Relaxed structures: P63/mmc AlTi4N3(0001) on Pnma GdGaO3(110)

6 cells of AlTi4N3(0001) on 1 of GdGaO3(110), with [1-100] along [001]; the film is strained by +5.0% and +2.5% in the plane and −2.1% along its normal. The learned potential PET-MAD placed the film on the substrate, for up to three pairs of terminations. DFT then relaxed up to 6 Å on each side of the interface, with the rest of the substrate held and the rest of the film rigid, and the same atoms of each slab alone.

The interface (6 Al, 18 Ga, 18 Gd, 18 N, 54 O and 24 Ti atoms), relaxed in r2SCAN+rVV10:
138
Lattice="5.2852 0 0 0 9.3806 0 0 0 44.8" pbc="T T F"
O 2.097 7.198 6.725
O 4.514 8.827 7.134
Gd 0.09 6.828 7.202
O 4.216 4.754 7.269
Ga 2.875 8.293 7.925
Ga 0.12 3.78 8.208
O 1.423 2.53 8.401
Gd 0.028 0.68 8.769
O 0.81 5.397 8.938
O 3.771 7.034 9.136
O 1.086 8.097 9.146
O 3.115 0.43 9.181
Gd 2.935 5.002 9.207
O 4.212 2.975 9.494
Ga 2.557 2.049 10.099
Ga 0.093 6.745 10.218
O 0.994 1.092 10.82
O 2.062 3.701 11.022
Gd 2.557 8.487 10.997
O 4.283 5.367 11.232
O 1.614 6.453 11.38
O 4.726 8.142 11.452
Gd 5.18 3.312 11.583
O 3.646 1.384 11.729
Ga 0 0.394 12.373
Ga 2.643 5.084 12.373
O 1.595 8.806 13.035
Gd 0.088 6.82 13.209
O 0.527 2.022 13.356
O 3.69 3.79 13.482
O 1.048 4.75 13.497
O 3.17 6.517 13.624
Gd 2.731 1.72 13.771
O 4.238 9.114 13.945
Ga 0 3.455 14.606
Ga 2.643 8.146 14.606
O 1.048 7.177 15.268
Gd 2.554 5.191 15.442
O 2.115 0.393 15.589
O 4.238 2.161 15.716
O 1.595 3.121 15.73
O 4.758 4.888 15.857
Gd 5.197 0.09 16.004
O 3.69 7.485 16.178
Ga 2.643 1.826 16.84
Ga 0 6.516 16.84
O 1.595 5.548 17.501
Gd 0.088 3.562 17.675
O 0.527 8.145 17.822
O 3.69 0.531 17.949
O 1.048 1.492 17.963
O 3.17 3.259 18.09
Gd 2.731 7.842 18.237
O 4.238 5.855 18.411
Ga 0 0.197 19.073
Ga 2.643 4.887 19.073
O 1.048 3.919 19.734
Gd 2.554 1.933 19.908
O 2.115 6.516 20.055
O 4.238 8.283 20.182
O 1.595 9.243 20.197
O 4.758 1.63 20.323
Gd 5.197 6.213 20.47
O 3.69 4.226 20.644
Ga 5.268 3.273 21.327
Ga 2.662 7.925 21.266
O 1.635 2.354 21.989
Gd 0.105 0.327 22.105
O 0.517 4.876 22.333
O 1.041 7.641 22.327
O 3.661 6.567 22.414
O 3.211 9.327 22.498
O 4.287 2.508 22.999
Gd 2.694 4.494 22.95
Ga 0.088 6.431 23.381
Ga 2.658 1.559 23.53
O 1.121 0.544 24.095
Gd 2.564 8.071 24.3
O 1.613 5.999 24.56
O 2.088 3.071 24.698
O 4.614 7.435 24.757
O 3.608 0.691 25.083
Gd 0.064 2.205 25.161
O 4.341 4.237 25.484
Gd 0.071 6.058 26.256
Ga 2.904 3.492 26.468
Ga 3.3 0.697 26.933
O 3.586 6.25 27.835
O 0.866 7.645 27.82
O 0.839 4.796 27.945
Ti 1.764 3.206 28.876
Ti 1.68 9.217 28.891
Ti 4.364 1.575 29.041
Ti 4.426 4.724 29.011
Ti 1.876 6.242 28.965
Ti 4.465 7.755 28.965
N 5.254 0.009 30.023
N 2.63 1.543 30.019
N 0.011 3.112 30.033
N 2.631 4.657 30.086
N 5.267 6.241 30.123
N 2.639 7.822 30.064
Ti 0.908 1.55 31.191
Ti 3.506 3.126 31.248
Ti 3.499 9.351 31.225
Ti 0.869 4.633 31.255
Ti 3.469 6.25 31.27
Ti 0.856 7.84 31.259
N 4.399 1.547 32.468
N 1.754 3.102 32.475
N 4.39 4.671 32.485
N 1.741 6.24 32.49
N 4.391 7.812 32.483
N 1.749 9.375 32.472
Ti 2.63 1.551 33.681
Ti 5.273 3.114 33.681
Ti 2.63 4.678 33.681
Ti 5.273 6.241 33.681
Ti 2.63 7.805 33.681
Ti 5.273 9.368 33.681
N 0.869 1.55 34.857
N 3.512 3.113 34.857
N 0.869 4.677 34.857
N 3.512 6.24 34.857
N 0.869 7.803 34.857
N 3.512 9.367 34.857
Ti 4.391 1.548 35.965
Ti 1.748 3.112 35.965
Ti 4.391 4.675 35.965
Ti 1.748 6.239 35.965
Ti 4.391 7.802 35.965
Ti 1.748 9.366 35.965
Al 2.62 1.544 38.152
Al 5.262 3.108 38.152
Al 2.62 4.671 38.152
Al 5.262 6.235 38.152
Al 2.62 7.798 38.152
Al 5.262 9.361 38.152

The strained slab of P63/mmc AlTi4N3(0001) alone (6 Al, 18 N and 24 Ti atoms), relaxed in r2SCAN+rVV10:
48
Lattice="5.2852 0 0 0 9.3806 0 0 0 22.4" pbc="T T F"
Ti 4.389 1.526 6.618
Ti 1.746 3.09 6.618
Ti 4.389 4.653 6.618
Ti 1.746 6.216 6.618
Ti 4.389 7.78 6.618
Ti 1.746 9.343 6.618
N 2.627 1.527 7.671
N 5.27 3.091 7.671
N 2.627 4.654 7.671
N 5.27 6.217 7.671
N 2.627 7.781 7.671
N 5.27 9.344 7.671
Ti 0.863 1.527 8.873
Ti 3.506 3.091 8.873
Ti 0.863 4.654 8.873
Ti 3.506 6.218 8.873
Ti 0.863 7.781 8.873
Ti 3.506 9.344 8.873
N 4.388 1.527 10.109
N 1.745 3.091 10.109
N 4.388 4.654 10.109
N 1.745 6.218 10.109
N 4.388 7.781 10.109
N 1.745 9.345 10.109
Ti 2.626 1.528 11.303
Ti 5.268 3.092 11.303
Ti 2.626 4.655 11.303
Ti 5.268 6.219 11.303
Ti 2.626 7.782 11.303
Ti 5.268 9.345 11.303
N 0.865 1.527 12.479
N 3.508 3.091 12.479
N 0.865 4.654 12.479
N 3.508 6.217 12.479
N 0.865 7.781 12.479
N 3.508 9.344 12.479
Ti 4.386 1.526 13.587
Ti 1.744 3.089 13.587
Ti 4.386 4.653 13.587
Ti 1.744 6.216 13.587
Ti 4.386 7.779 13.587
Ti 1.744 9.343 13.587
Al 2.615 1.522 15.774
Al 5.258 3.085 15.774
Al 2.615 4.649 15.774
Al 5.258 6.212 15.774
Al 2.615 7.776 15.774
Al 5.258 9.339 15.774

The interface (6 Al, 18 Ga, 18 Gd, 18 N, 54 O and 24 Ti atoms), relaxed in r2SCAN+rVV10:
138
Lattice="5.2852 0 0 0 9.3806 0 0 0 44.8" pbc="T T F"
O 2.019 0.133 7.122
Gd 2.747 2.219 7.093
O 4.972 2.167 7.205
O 3.376 4.313 7.551
Ga 5.038 3.759 8.258
Ga 2.596 8.356 8.368
O 1.678 2.618 8.912
Gd 0.223 0.817 8.996
O 0.527 5.256 9.031
O 3.527 7.03 9.248
O 1.016 8.112 9.38
O 3.358 0.386 9.467
Gd 2.635 4.947 9.536
O 4.307 2.938 9.839
Ga 5.236 6.724 10.23
Ga 2.699 2.007 10.482
O 1.095 1.026 11.064
Gd 2.546 8.398 11.275
O 2.097 3.65 11.381
O 4.226 5.411 11.433
O 1.555 6.37 11.488
O 4.723 8.11 11.652
Gd 5.212 3.391 11.827
O 3.701 1.383 12.015
Ga 0 0.394 12.596
Ga 2.643 5.084 12.596
O 1.595 8.806 13.258
Gd 0.088 6.82 13.432
O 0.527 2.022 13.579
O 3.69 3.79 13.706
O 1.048 4.75 13.72
O 3.17 6.517 13.847
Gd 2.731 1.72 13.994
O 4.238 9.114 14.168
Ga 0 3.455 14.83
Ga 2.643 8.146 14.83
O 1.048 7.177 15.491
Gd 2.554 5.191 15.665
O 2.115 0.393 15.812
O 4.238 2.161 15.939
O 1.595 3.121 15.954
O 4.758 4.888 16.08
Gd 5.197 0.09 16.227
O 3.69 7.485 16.401
Ga 2.643 1.826 17.063
Ga 0 6.516 17.063
O 1.595 5.548 17.724
Gd 0.088 3.562 17.898
O 0.527 8.145 18.045
O 3.69 0.531 18.172
O 1.048 1.492 18.187
O 3.17 3.259 18.313
Gd 2.731 7.842 18.46
O 4.238 5.855 18.634
Ga 0 0.197 19.296
Ga 2.643 4.887 19.296
O 1.048 3.919 19.958
Gd 2.554 1.933 20.131
O 2.115 6.516 20.278
O 4.238 8.283 20.405
O 1.595 9.243 20.42
O 4.758 1.63 20.546
Gd 5.197 6.213 20.694
O 3.69 4.226 20.867
Ga 5.272 3.271 21.491
Ga 2.65 7.958 21.474
O 1.554 2.242 22.185
Gd 0.13 0.263 22.497
O 0.503 4.878 22.56
O 3.712 6.691 22.618
O 1.108 7.613 22.606
O 3.189 0.027 22.705
Gd 2.724 4.645 22.973
O 4.251 2.766 23.056
Ga 2.765 1.676 23.536
Ga 5.283 6.349 23.825
Gd 2.638 7.946 24.498
O 1.478 0.5 24.674
O 2.162 3.119 24.741
O 1.631 5.935 24.734
O 4.845 7.967 24.7
O 4.104 5.169 24.881
O 4.272 1.19 24.976
Gd 5.247 3.295 25.137
Ga 5.278 9.199 26.035
Ga 2.651 5.382 26.278
Gd 2.651 1.546 26.354
O 2.559 8.592 27.111
O 0.786 2.269 27.344
O 3.615 3.513 27.276
Ti 1.759 6.945 28.397
Ti 4.255 8.436 28.443
Ti 4.343 5.182 28.522
Ti 4.503 2.197 28.631
Ti 1.767 3.701 28.562
Ti 1.654 0.481 28.652
N 5.243 6.839 29.487
N 5.194 0.555 29.649
N 2.623 5.311 29.581
N 2.602 2.113 29.655
N 5.273 3.742 29.663
N 2.606 8.369 29.692
Ti 3.491 6.83 30.748
Ti 3.5 0.581 30.825
Ti 0.846 2.184 30.849
Ti 3.5 3.708 30.832
Ti 0.856 5.293 30.755
Ti 0.818 8.395 30.769
N 1.714 0.569 32.045
N 1.73 3.737 32.041
N 4.375 5.286 32.029
N 1.726 6.836 32.018
N 4.361 8.385 32.034
N 4.366 2.139 32.057
Ti 5.241 0.584 33.245
Ti 2.599 2.147 33.245
Ti 5.241 3.711 33.245
Ti 2.599 5.274 33.245
Ti 5.241 6.838 33.245
Ti 2.599 8.401 33.245
N 3.481 0.583 34.421
N 0.838 2.146 34.421
N 3.481 3.71 34.421
N 0.838 5.273 34.421
N 3.481 6.837 34.421
N 0.838 8.4 34.421
Ti 1.717 0.582 35.53
Ti 4.359 2.145 35.53
Ti 1.717 3.708 35.53
Ti 4.359 5.272 35.53
Ti 1.717 6.835 35.53
Ti 4.359 8.399 35.53
Al 5.231 0.578 37.717
Al 2.588 2.141 37.717
Al 5.231 3.704 37.717
Al 2.588 5.268 37.717
Al 5.231 6.831 37.717
Al 2.588 8.395 37.717
